Relaxed surfaces of Ta49Se17As6 (Pm)

Miller indices refer to the conventional cell with roughly a = 9.5 Å, b = 14.2 Å, c = 9.7 Å, beta = 90.0°. A slab's termination, or an adsorbate's site, needn't be the most stable one. Unless it was free, the lattice is the bulk crystal's, which may come from another functional.

A (110) slab (12 As, 34 Se and 98 Ta atoms), relaxed in r2SCAN+rVV10 with the first 72 atoms held:
144
Lattice="9.762 0 0 0.053 17.1184 0 0 0 31.3762" pbc="T T F"
As 6.237 3.137 12.031
Ta 2.54 3.246 12.082
Ta 9.095 3.267 12.066
Ta 0.875 11.821 12.079
Se 3.7 11.793 12.077
Ta 7.467 11.803 12.09
Ta 5.638 0.306 12.205
Ta 0.848 8.508 12.739
Se 3.675 8.506 12.742
Ta 7.453 8.506 12.742
Ta 2.554 17.067 12.739
Ta 9.069 17.093 12.701
Ta 0.855 5.207 13.393
Se 3.689 5.222 13.401
Ta 7.41 5.171 13.374
Ta 2.54 13.793 13.394
Se 6.264 13.791 13.365
Ta 9.091 13.801 13.382
Ta 0.854 1.918 14.041
As 3.743 1.859 14.037
Ta 7.373 1.907 14.013
Ta 2.491 10.481 14.053
Se 6.256 10.478 14.061
Ta 9.086 10.488 14.057
Ta 7.361 15.833 14.584
Ta 2.466 7.185 14.717
Se 6.268 7.188 14.713
Ta 9.07 7.184 14.718
Ta 0.874 15.761 14.692
As 3.745 15.762 14.69
Ta 2.51 3.856 15.348
Se 6.24 3.895 15.373
Ta 9.059 3.877 15.355
Se 3.699 12.441 15.361
Ta 0.873 12.467 15.363
Ta 7.429 12.459 15.37
Ta 2.487 0.593 16.015
Se 6.211 0.621 16.006
Ta 9.038 0.602 16.003
Ta 0.855 9.163 16.04
Se 3.689 9.15 16.029
Ta 7.41 9.195 16.066
Se 6.274 14.48 16.607
Ta 9.1 14.466 16.628
Ta 0.837 5.865 16.69
Se 3.648 5.861 16.697
Ta 7.447 5.862 16.695
Ta 2.557 14.439 16.668
Ta 0.822 2.562 17.336
Ta 9.095 11.13 17.326
Se 3.647 2.575 17.361
Ta 7.414 2.559 17.357
Ta 2.54 11.124 17.352
As 6.237 11.213 17.433
Se 6.24 7.835 18.008
Ta 2.51 7.872 18.034
Ta 9.059 7.858 18.017
Ta 0.873 16.398 17.993
Se 3.699 16.41 18.016
Ta 7.429 16.395 18.002
Ta 7.557 13.18 18.55
As 3.661 13.121 18.638
Ta 2.447 4.54 18.672
Se 6.233 4.54 18.671
Ta 9.056 4.547 18.661
Ta 0.873 13.109 18.656
Ta 2.438 1.249 19.328
Se 6.203 1.242 19.333
Ta 9.033 1.242 19.323
Ta 0.854 9.82 19.327
Ta 7.373 9.85 19.326
As 3.743 9.846 19.38
Se 3.208 0.89 7.075
Ta 0.803 0.227 7.583
Ta 7.724 0.492 7.708
Se 3.235 14.487 7.828
Ta 0.637 14.217 8.24
Se 6.676 2.918 8.283
Ta 7.623 14.707 8.308
Se 3.391 11.11 8.614
Ta 9.252 2.48 8.766
Ta 0.838 11.458 8.837
Ta 2.387 2.462 8.879
Ta 7.867 11.122 8.894
Se 3.375 7.874 9.255
Ta 2.665 16.434 9.4
As 6.161 16.557 9.496
Ta 0.799 7.577 9.608
Ta 7.816 7.883 9.558
Ta 9.147 16.373 9.597
Se 3.476 4.548 9.931
Se 6.286 13.073 9.927
Ta 2.611 13.194 10.021
Ta 7.581 4.498 10.108
Ta 0.763 4.622 10.088
Ta 9.032 13.181 10.25
Ta 7.508 1.396 10.58
Se 6.383 9.799 10.625
As 3.695 1.285 10.737
Ta 2.521 9.84 10.714
Ta 0.909 1.234 10.785
Ta 9.196 9.83 10.785
Ta 2.546 6.531 11.341
Se 6.308 6.487 11.293
Ta 7.314 15.168 11.444
Ta 9.07 6.514 11.519
Ta 0.952 15.092 11.465
As 3.811 15.131 11.455
Ta 0.836 6.569 19.915
As 6.21 15.004 19.946
Ta 9.059 15.095 19.937
Ta 2.642 15.089 19.993
Ta 7.385 6.518 20.065
Se 3.587 6.565 20.148
Ta 5.61 12.167 20.166
Ta 8.954 11.832 20.545
Ta 0.722 3.215 20.589
Se 3.546 3.249 20.744
Ta 7.387 3.205 20.707
Ta 2.543 11.721 20.685
Ta 9.072 8.525 21.266
Ta 2.342 8.621 21.317
Ta 0.873 16.948 21.273
Ta 7.364 17.02 21.336
Se 6.376 8.471 21.471
Se 3.653 17.1 21.49
Ta 0.878 13.707 21.728
Ta 9.124 5.437 21.787
Ta 2.093 5.11 21.862
As 3.857 13.574 22.006
Ta 7.301 13.771 21.954
Se 6.538 5.183 22.15
Ta 7.081 10.763 22.187
Ta 9.073 1.623 22.506
Ta 2.052 1.98 22.488
Ta 0.658 10.606 22.548
Se 6.488 1.933 22.776
As 3.219 10.214 23.093
Ta 2.334 15.458 23.134
Ta 9.294 15.402 23.301
Se 6.709 15.793 23.512
Ta 2.166 12.563 23.727
Ta 9.094 12.659 23.741
Se 6.621 12.239 24.193

A (10-1) slab (12 As, 34 Se and 98 Ta atoms), relaxed in r2SCAN+rVV10 with the first 85 atoms held:
144
Lattice="13.5959 0 0 0 14.2287 0 0 0 31.8953" pbc="T T F"
Ta 4.53 2.384 12.193
Ta 4.531 7.114 12.229
Ta 4.53 11.844 12.193
Se 0.793 0 12.411
As 10.969 0 12.534
Se 0.857 4.742 12.501
Se 0.857 9.487 12.501
Se 10.961 4.752 12.59
Se 10.961 9.476 12.59
Ta 7.29 2.361 12.836
Ta 7.29 11.867 12.836
Ta 7.283 7.114 12.853
Ta 3.346 0 13.182
Ta 10.12 2.357 13.391
Ta 3.347 4.694 13.393
Ta 10.102 7.114 13.428
Ta 3.347 9.535 13.393
Ta 10.12 11.872 13.391
Ta 6.125 0 13.932
Ta 6.18 4.72 13.927
Ta 6.18 9.509 13.927
As 2.519 2.256 14.224
Se 2.525 7.114 14.186
As 2.519 11.973 14.224
Se 12.619 2.388 14.284
Se 12.609 7.114 14.308
Se 12.619 11.841 14.284
Ta 8.92 0 14.545
Ta 8.934 4.728 14.559
Ta 8.934 9.501 14.559
Ta 11.787 0 15.065
Ta 4.962 2.336 15.094
Ta 11.758 4.744 15.131
Ta 5.036 7.114 15.064
Ta 11.758 9.485 15.131
Ta 4.962 11.892 15.094
Ta 7.817 2.358 15.628
Ta 7.841 7.114 15.626
Ta 7.817 11.871 15.628
Ta 3.295 0 15.871
Se 4.171 4.744 15.905
Se 4.171 9.485 15.905
As 0.638 0 15.985
Se 0.686 4.751 15.994
Se 0.686 9.478 15.994
Ta 10.592 2.365 16.253
Ta 10.589 7.114 16.285
Ta 10.592 11.864 16.253
Ta 6.491 0 16.746
Ta 13.463 2.375 16.8
Ta 6.684 4.737 16.791
Ta 6.684 9.492 16.791
Ta 13.463 11.853 16.8
Ta 13.41 7.114 16.851
Ta 9.454 0 17.284
Ta 9.496 4.736 17.348
Ta 9.496 9.493 17.348
Se 5.793 2.375 17.601
Se 5.833 7.114 17.612
Se 5.793 11.854 17.601
As 2.403 2.31 17.668
Se 2.325 7.114 17.725
As 2.403 11.919 17.668
Ta 12.258 0 17.953
Ta 12.259 4.734 17.978
Ta 12.259 9.494 17.978
Ta 1.504 0 18.526
Ta 8.31 2.367 18.504
Ta 1.508 4.699 18.517
Ta 8.336 7.114 18.497
Ta 1.508 9.53 18.517
Ta 8.31 11.861 18.504
Ta 11.155 2.384 19.026
Ta 11.155 11.844 19.026
Ta 11.156 7.114 19.063
Se 7.418 0 19.245
Se 7.481 4.742 19.335
Se 7.481 9.487 19.335
As 3.998 0 19.368
Se 3.99 4.752 19.424
Se 3.99 9.476 19.424
Ta 0.319 2.361 19.67
Ta 0.312 7.114 19.687
Ta 0.319 11.867 19.67
Ta 9.971 0 20.016
Se 5.372 2.391 7.377
Se 5.374 7.114 7.4
Se 5.372 11.838 7.377
Ta 5.124 0 8.43
Ta 5.106 4.749 8.489
Ta 5.106 9.48 8.489
As 7.622 0 9.103
Se 7.666 4.753 9.07
Se 7.666 9.475 9.07
Ta 3.893 2.363 9.544
Ta 3.893 11.866 9.544
Ta 3.891 7.114 9.582
Ta 6.783 2.368 9.911
Ta 6.726 7.114 9.913
Ta 6.783 11.861 9.911
Ta 2.869 0 10.5
Ta 2.925 4.724 10.575
Ta 2.925 9.505 10.575
Se 9.278 7.114 10.83
As 9.282 2.386 10.853
As 9.282 11.843 10.853
Ta 5.629 0 11.108
Ta 5.652 4.732 11.135
Ta 5.652 9.496 11.135
Ta 8.454 0 11.65
Ta 8.443 4.732 11.661
Ta 1.847 7.114 11.743
Ta 8.443 9.497 11.661
Ta 1.813 2.35 11.767
Ta 1.813 11.879 11.767
Ta 3.079 2.347 20.139
Ta 3.079 11.882 20.139
Ta 2.981 7.114 20.186
Ta 9.995 4.695 20.263
Ta 9.995 9.534 20.263
Ta 12.797 0 20.691
Ta 12.793 4.721 20.761
Ta 12.793 9.507 20.761
As 9.163 2.271 21.101
Se 9.185 7.114 21.079
As 9.163 11.958 21.101
Ta 1.953 0 21.292
Ta 1.912 4.69 21.314
Ta 1.912 9.539 21.314
Ta 11.678 2.331 21.95
Ta 11.73 7.114 21.997
Ta 11.678 11.898 21.95
Ta 0.938 2.339 22.316
Ta 0.962 7.114 22.303
Ta 0.938 11.89 22.316
Ta 10.473 0 22.644
Se 10.787 4.737 22.829
Se 10.787 9.491 22.829
Ta 13.042 0 23.402
Ta 13.367 4.749 23.4
Ta 13.367 9.48 23.4
Se 13.019 2.39 24.461
Se 13.1 7.114 24.502
Se 13.019 11.839 24.461
